Relaxed structures from a DFT study of PO adsorbed on Co/Si-terminated CoSi(100)

They can include metastable forms and reference structures, such as a clean host or a free molecule. Learned potentials proposed many of the starting structures, and made any amorphous part.

A slab (Co48OPSi48), relaxed in rev-vdW-DF2 with the first 48 atoms held:
98
Lattice="12.4992 0 0 -3.1248 9.3744 0 0 0 22.5" pbc="T T F"
Co 0 2.219 6
Co 6.25 2.219 6
Co 3.125 5.344 6
Co 9.374 5.344 6
Co 0 8.469 6
Co 6.25 8.469 6
Si 0.983 0 6.055
Si 7.232 0 6.055
Si 4.107 3.125 6.055
Si 10.357 3.125 6.055
Si 0.983 6.25 6.055
Si 7.232 6.25 6.055
Si 4.687 0.58 6.874
Si 10.937 0.58 6.874
Co 2.468 1.562 6.929
Co 8.718 1.562 6.929
Si 1.562 3.704 6.874
Si 7.812 3.704 6.874
Co -0.657 4.687 6.929
Co 5.593 4.687 6.929
Si -1.562 6.829 6.874
Si 4.687 6.829 6.874
Co 2.468 7.812 6.929
Co 8.718 7.812 6.929
Co 4.687 2.468 8.21
Co 10.937 2.468 8.21
Co 1.562 5.593 8.21
Co 7.812 5.593 8.21
Co -1.562 8.718 8.21
Co 4.687 8.718 8.21
Si 0.58 1.562 8.264
Si 6.829 1.562 8.264
Si 3.704 4.687 8.264
Si 9.954 4.687 8.264
Si 0.58 7.812 8.264
Si 6.829 7.812 8.264
Co 5.344 0 9.139
Co 11.594 0 9.139
Si 3.125 0.983 9.084
Si 9.374 0.983 9.084
Co 2.219 3.125 9.139
Co 8.469 3.125 9.139
Si 0 4.107 9.084
Si 6.25 4.107 9.084
Co -0.906 6.25 9.139
Co 5.344 6.25 9.139
Si 3.125 7.232 9.084
Si 9.374 7.232 9.084
Co 0.017 2.214 10.432
Co 6.264 2.223 10.422
Co 3.134 5.345 10.433
Co 9.384 5.341 10.423
Co 0.018 8.47 10.425
Co 6.26 8.461 10.425
Si 4.102 3.127 10.495
Si 10.361 3.128 10.486
Si 0.987 6.25 10.495
Si 7.228 6.25 10.494
Si -2.141 9.369 10.486
Si 4.111 9.372 10.488
Si 4.71 0.587 11.285
Si 10.94 0.567 11.302
Co 8.746 1.538 11.293
Si 1.577 3.692 11.323
Si 7.82 3.703 11.304
Co -0.634 4.66 11.31
Co 5.606 4.658 11.328
Si -1.552 6.806 11.3
Si 4.685 6.821 11.31
Co 2.471 7.811 11.326
Co 8.732 7.787 11.31
Co 2.492 1.531 11.352
Co 4.755 2.472 12.645
Co 10.972 2.499 12.601
Co 1.607 5.625 12.623
Co 7.855 5.622 12.61
Co -1.547 8.7 12.6
Co 4.721 8.734 12.611
Si 6.92 1.547 12.793
Si 0.57 1.568 12.79
Si 3.72 4.699 12.827
Si 9.981 4.678 12.837
Si 6.852 7.802 12.841
Si 0.641 7.765 12.894
Si 3.103 0.739 13.423
Co 8.467 3.082 13.408
Co -0.915 6.191 13.414
Co 5.324 6.203 13.418
Co 8.456 9.325 13.408
Co 5.332 0.038 13.453
Si 9.466 0.956 13.479
Co 2.2 3.109 13.468
Si 0.093 4.077 13.485
Si 6.361 4.077 13.5
Si 3.196 7.237 13.509
Si 9.45 7.181 13.471
P 4.812 1.708 14.806
O 2.999 1.651 14.877

A slab (Co48OPSi48), relaxed in rev-vdW-DF2 with the first 48 atoms held:
98
Lattice="12.4992 0 0 -3.1248 9.3744 0 0 0 22.5" pbc="T T F"
Co 0 2.219 6
Co 6.25 2.219 6
Co 3.125 5.344 6
Co 9.374 5.344 6
Co 0 8.469 6
Co 6.25 8.469 6
Si 0.983 0 6.055
Si 7.232 0 6.055
Si 4.107 3.125 6.055
Si 10.357 3.125 6.055
Si 0.983 6.25 6.055
Si 7.232 6.25 6.055
Si 4.687 0.58 6.874
Si 10.937 0.58 6.874
Co 2.468 1.562 6.929
Co 8.718 1.562 6.929
Si 1.562 3.704 6.874
Si 7.812 3.704 6.874
Co -0.657 4.687 6.929
Co 5.593 4.687 6.929
Si -1.562 6.829 6.874
Si 4.687 6.829 6.874
Co 2.468 7.812 6.929
Co 8.718 7.812 6.929
Co 4.687 2.468 8.21
Co 10.937 2.468 8.21
Co 1.562 5.593 8.21
Co 7.812 5.593 8.21
Co -1.562 8.718 8.21
Co 4.687 8.718 8.21
Si 0.58 1.562 8.264
Si 6.829 1.562 8.264
Si 3.704 4.687 8.264
Si 9.954 4.687 8.264
Si 0.58 7.812 8.264
Si 6.829 7.812 8.264
Co 5.344 0 9.139
Co 11.594 0 9.139
Si 3.125 0.983 9.084
Si 9.374 0.983 9.084
Co 2.219 3.125 9.139
Co 8.469 3.125 9.139
Si 0 4.107 9.084
Si 6.25 4.107 9.084
Co -0.906 6.25 9.139
Co 5.344 6.25 9.139
Si 3.125 7.232 9.084
Si 9.374 7.232 9.084
Co 0.015 2.219 10.425
Co 6.261 2.212 10.42
Co 3.135 5.338 10.428
Co 9.382 5.342 10.429
Co 0.008 8.462 10.427
Co 6.262 8.477 10.422
Si 0.981 0 10.495
Si 7.234 0.003 10.486
Si 4.106 3.123 10.495
Si 10.36 3.128 10.486
Si 0.984 6.247 10.496
Si 7.233 6.257 10.48
Si 4.694 0.557 11.3
Si 10.947 0.585 11.303
Co 2.489 1.539 11.31
Co 8.731 1.555 11.33
Si 1.57 3.698 11.304
Si 7.816 3.683 11.316
Co -0.633 4.664 11.309
Co 5.604 4.669 11.323
Si -1.566 6.822 11.309
Si 4.696 6.82 11.29
Co 2.485 7.781 11.312
Co 8.729 7.79 11.322
Co 4.722 2.465 12.622
Co 10.973 2.499 12.613
Co 1.619 5.619 12.625
Co 7.877 5.592 12.61
Co -1.519 8.743 12.611
Co 4.723 8.718 12.599
Si 6.871 1.502 12.806
Si 0.608 1.554 12.844
Si 10.003 4.665 12.822
Si 0.603 7.795 12.838
Si 6.846 7.886 12.801
Si 3.734 4.699 12.884
Co 2.212 3.079 13.402
Co -0.925 6.205 13.412
Co 2.208 9.312 13.419
Co 8.451 9.344 13.419
Si 3.206 0.931 13.468
Si 9.458 0.976 13.516
Co 8.442 3.079 13.482
Si 6.165 3.965 13.472
Si 0.095 4.076 13.475
Co 5.439 6.202 13.451
Si 3.236 7.19 13.482
Si 9.46 7.214 13.518
P 7.192 5.756 14.75
O 7.156 3.918 14.899

A slab (Co48OPSi48), relaxed in rev-vdW-DF2 with the first 48 atoms held:
98
Lattice="12.4992 0 0 -3.1248 9.3744 0 0 0 22.5" pbc="T T F"
Co 0 2.219 6
Co 6.25 2.219 6
Co 3.125 5.344 6
Co 9.374 5.344 6
Co 0 8.469 6
Co 6.25 8.469 6
Si 0.983 0 6.055
Si 7.232 0 6.055
Si 4.107 3.125 6.055
Si 10.357 3.125 6.055
Si 0.983 6.25 6.055
Si 7.232 6.25 6.055
Si 4.687 0.58 6.874
Si 10.937 0.58 6.874
Co 2.468 1.562 6.929
Co 8.718 1.562 6.929
Si 1.562 3.704 6.874
Si 7.812 3.704 6.874
Co -0.657 4.687 6.929
Co 5.593 4.687 6.929
Si -1.562 6.829 6.874
Si 4.687 6.829 6.874
Co 2.468 7.812 6.929
Co 8.718 7.812 6.929
Co 4.687 2.468 8.21
Co 10.937 2.468 8.21
Co 1.562 5.593 8.21
Co 7.812 5.593 8.21
Co -1.562 8.718 8.21
Co 4.687 8.718 8.21
Si 0.58 1.562 8.264
Si 6.829 1.562 8.264
Si 3.704 4.687 8.264
Si 9.954 4.687 8.264
Si 0.58 7.812 8.264
Si 6.829 7.812 8.264
Co 5.344 0 9.139
Co 11.594 0 9.139
Si 3.125 0.983 9.084
Si 9.374 0.983 9.084
Co 2.219 3.125 9.139
Co 8.469 3.125 9.139
Si 0 4.107 9.084
Si 6.25 4.107 9.084
Co -0.906 6.25 9.139
Co 5.344 6.25 9.139
Si 3.125 7.232 9.084
Si 9.374 7.232 9.084
Co 0.006 2.216 10.43
Co 6.256 2.218 10.421
Co 3.134 5.345 10.425
Co 9.386 5.333 10.427
Co 0.017 8.467 10.421
Co 6.269 8.473 10.432
Si 0.988 0 10.493
Si 7.241 0.011 10.495
Si 4.104 3.13 10.488
Si 10.353 3.108 10.518
Si 0.982 6.251 10.494
Si 7.232 6.254 10.476
Si 4.69 0.573 11.3
Si 10.966 0.566 11.29
Co 2.488 1.539 11.306
Si 1.563 3.694 11.307
Si 7.809 3.704 11.3
Co -0.65 4.645 11.336
Co 5.6 4.673 11.305
Si -1.541 6.827 11.29
Si 4.691 6.829 11.304
Co 2.489 7.796 11.306
Co 8.748 7.772 11.299
Co 8.746 1.556 11.373
Co 4.724 2.503 12.602
Co 1.614 5.626 12.603
Co 7.826 5.63 12.59
Co -1.499 8.733 12.607
Co 4.734 8.746 12.614
Co 11.012 2.442 12.693
Si 6.835 1.582 12.776
Si 3.731 4.683 12.836
Si 9.945 4.763 12.794
Si 6.868 7.772 12.842
Si 0.643 1.534 12.853
Si 0.626 7.803 12.857
Co 2.22 3.081 13.407
Co -0.91 6.202 13.402
Co 5.321 6.212 13.424
Co 2.219 9.343 13.404
Co 8.498 9.292 13.376
Si 9.492 0.78 13.496
Si 3.225 0.955 13.475
Co 8.427 3.178 13.476
Si 0.126 4.096 13.503
Si 6.299 4.098 13.483
Si 3.212 7.216 13.47
Si 9.485 7.194 13.469
P 10.239 3.022 14.742
O 9.061 1.715 14.905

A slab (Co48OPSi48), relaxed in rev-vdW-DF2 with the first 48 atoms held:
98
Lattice="12.4992 0 0 -3.1248 9.3744 0 0 0 22.5" pbc="T T F"
Co 0 2.219 6
Co 6.25 2.219 6
Co 3.125 5.344 6
Co 9.374 5.344 6
Co 0 8.469 6
Co 6.25 8.469 6
Si 0.983 0 6.055
Si 7.232 0 6.055
Si 4.107 3.125 6.055
Si 10.357 3.125 6.055
Si 0.983 6.25 6.055
Si 7.232 6.25 6.055
Si 4.687 0.58 6.874
Si 10.937 0.58 6.874
Co 2.468 1.562 6.929
Co 8.718 1.562 6.929
Si 1.562 3.704 6.874
Si 7.812 3.704 6.874
Co -0.657 4.687 6.929
Co 5.593 4.687 6.929
Si -1.562 6.829 6.874
Si 4.687 6.829 6.874
Co 2.468 7.812 6.929
Co 8.718 7.812 6.929
Co 4.687 2.468 8.21
Co 10.937 2.468 8.21
Co 1.562 5.593 8.21
Co 7.812 5.593 8.21
Co -1.562 8.718 8.21
Co 4.687 8.718 8.21
Si 0.58 1.562 8.264
Si 6.829 1.562 8.264
Si 3.704 4.687 8.264
Si 9.954 4.687 8.264
Si 0.58 7.812 8.264
Si 6.829 7.812 8.264
Co 5.344 0 9.139
Co 11.594 0 9.139
Si 3.125 0.983 9.084
Si 9.374 0.983 9.084
Co 2.219 3.125 9.139
Co 8.469 3.125 9.139
Si 0 4.107 9.084
Si 6.25 4.107 9.084
Co -0.906 6.25 9.139
Co 5.344 6.25 9.139
Si 3.125 7.232 9.084
Si 9.374 7.232 9.084
Co 0.014 2.225 10.426
Co 6.269 2.217 10.431
Co 3.128 5.338 10.426
Co 9.381 5.341 10.419
Co 0.012 8.469 10.425
Co 6.258 8.471 10.427
Si 0.987 0.01 10.488
Si 7.227 -0.001 10.495
Si 4.113 3.123 10.497
Si 10.364 3.129 10.479
Si 0.972 6.239 10.513
Si 7.227 6.255 10.484
Si 4.703 0.572 11.301
Si 10.951 0.552 11.294
Co 2.503 1.54 11.302
Co 8.727 1.552 11.331
Si 1.576 3.696 11.304
Si 7.827 3.695 11.307
Co 5.615 4.653 11.316
Si 4.69 6.804 11.303
Si -1.559 6.854 11.28
Co 2.475 7.778 11.316
Co 8.728 7.799 11.301
Co -0.64 4.644 11.375
Co 10.997 2.421 12.598
Co 4.766 2.495 12.622
Co 1.59 5.6 12.641
Co 7.836 5.614 12.595
Co 4.708 8.704 12.601
Co -1.521 8.787 12.613
Si 9.947 4.774 12.738
Si 0.629 1.568 12.83
Si 3.731 4.674 12.844
Si 6.894 1.572 12.878
Si 0.616 7.822 12.873
Si 6.873 7.773 12.859
Co -0.942 6.273 13.342
Si 9.4 0.818 13.43
Co 2.236 3.075 13.396
Co 5.337 6.182 13.408
Co 2.234 9.338 13.393
Co 8.43 9.358 13.448
Si 3.241 0.954 13.467
Co 8.618 3.086 13.484
Si 6.374 4.069 13.486
Si 3.201 7.178 13.476
Si 9.454 7.247 13.474
Si 0.121 4.069 13.602
P 10.492 2.756 14.74
O -0.782 3.877 15.069

A slab (Co48OPSi48), relaxed in rev-vdW-DF2 with the first 48 atoms held:
98
Lattice="12.4992 0 0 -3.1248 9.3744 0 0 0 22.5" pbc="T T F"
Co 0 2.219 6
Co 6.25 2.219 6
Co 3.125 5.344 6
Co 9.374 5.344 6
Co 0 8.469 6
Co 6.25 8.469 6
Si 0.983 0 6.055
Si 7.232 0 6.055
Si 4.107 3.125 6.055
Si 10.357 3.125 6.055
Si 0.983 6.25 6.055
Si 7.232 6.25 6.055
Si 4.687 0.58 6.874
Si 10.937 0.58 6.874
Co 2.468 1.562 6.929
Co 8.718 1.562 6.929
Si 1.562 3.704 6.874
Si 7.812 3.704 6.874
Co -0.657 4.687 6.929
Co 5.593 4.687 6.929
Si -1.562 6.829 6.874
Si 4.687 6.829 6.874
Co 2.468 7.812 6.929
Co 8.718 7.812 6.929
Co 4.687 2.468 8.21
Co 10.937 2.468 8.21
Co 1.562 5.593 8.21
Co 7.812 5.593 8.21
Co -1.562 8.718 8.21
Co 4.687 8.718 8.21
Si 0.58 1.562 8.264
Si 6.829 1.562 8.264
Si 3.704 4.687 8.264
Si 9.954 4.687 8.264
Si 0.58 7.812 8.264
Si 6.829 7.812 8.264
Co 5.344 0 9.139
Co 11.594 0 9.139
Si 3.125 0.983 9.084
Si 9.374 0.983 9.084
Co 2.219 3.125 9.139
Co 8.469 3.125 9.139
Si 0 4.107 9.084
Si 6.25 4.107 9.084
Co -0.906 6.25 9.139
Co 5.344 6.25 9.139
Si 3.125 7.232 9.084
Si 9.374 7.232 9.084
Co 0.014 2.217 10.428
Co 6.266 2.226 10.422
Co 3.135 5.339 10.428
Co 9.388 5.34 10.424
Co 0.012 8.469 10.424
Co 6.261 8.47 10.426
Si 0.984 0.001 10.496
Si 7.232 0.006 10.494
Si 4.111 3.125 10.5
Si 10.355 3.127 10.497
Si 0.982 6.249 10.494
Si 7.232 6.24 10.495
Si 4.695 0.578 11.3
Si 10.946 0.566 11.303
Co 2.493 1.541 11.313
Co 8.73 1.551 11.317
Si 1.569 3.696 11.308
Si 7.824 3.687 11.312
Co -0.641 4.66 11.311
Co 5.603 4.659 11.328
Si -1.556 6.819 11.301
Si 4.689 6.83 11.29
Co 2.481 7.794 11.302
Co 8.734 7.779 11.309
Co 4.758 2.499 12.623
Co 10.986 2.478 12.608
Co 1.605 5.619 12.611
Co 7.829 5.563 12.601
Co -1.517 8.736 12.613
Co 4.742 8.759 12.611
Si 0.615 1.545 12.842
Si 3.726 4.678 12.845
Si 6.872 7.783 12.848
Si 6.875 1.568 12.858
Si 9.983 4.659 12.867
Si 0.613 7.803 12.859
Co 2.214 3.073 13.417
Co -0.915 6.199 13.399
Co 5.324 6.234 13.371
Si 3.216 7.212 13.45
Co 2.221 9.335 13.396
Co 8.476 9.308 13.401
Si 9.496 0.916 13.479
Si 3.231 0.951 13.466
Co 8.528 3.017 13.528
Si 0.093 4.074 13.474
Si 9.462 7.167 13.462
Si 6.278 4.092 13.598
O 6.338 3.904 15.339
P 7.853 3.263 15.46
